Relaxed surfaces of Ba7Cu2Bi (Cmc21)

Miller indices refer to the conventional cell with roughly a = 11.8 Å, b = 21.0 Å, c = 7.5 Å. A slab's termination, or an adsorbate's site, needn't be the most stable one. Unless it was free, the lattice is the bulk crystal's, which may come from another functional.

A (110) slab with NH added as an adsorbate (Ba14Bi2Cu4HN), relaxed in RPBE with the first 12 atoms held:
22
Lattice="7.7105 0 0 0 12.3464 0 0 0 24.3699" pbc="T T F"
Ba 4.906 11.174 6.641
Ba 1.54 7.685 7.118
Ba 1.932 2.809 7.231
Bi 6.107 1.948 7.8
Ba 5.391 5.483 8.06
Cu 6.461 8.743 8.374
Cu 2.302 5.345 9.415
Ba 0.19 11.49 9.452
Ba 4.213 9.239 10.651
Ba 4.098 1.235 10.782
Ba 0.243 3.177 11.088
Ba 0.357 7.52 11.219
Cu 6.201 11.437 12.179
Ba 4.056 5.288 12.454
Cu 2.579 8.028 13.531
Bi 2.288 2.468 14.028
Ba 1.312 11.317 14.106
Ba 5.913 1.358 14.839
Ba 5.538 9.349 14.941
Ba 1.015 5.558 15.181
N 6.812 11.442 15.537
H 7.082 11.45 16.543
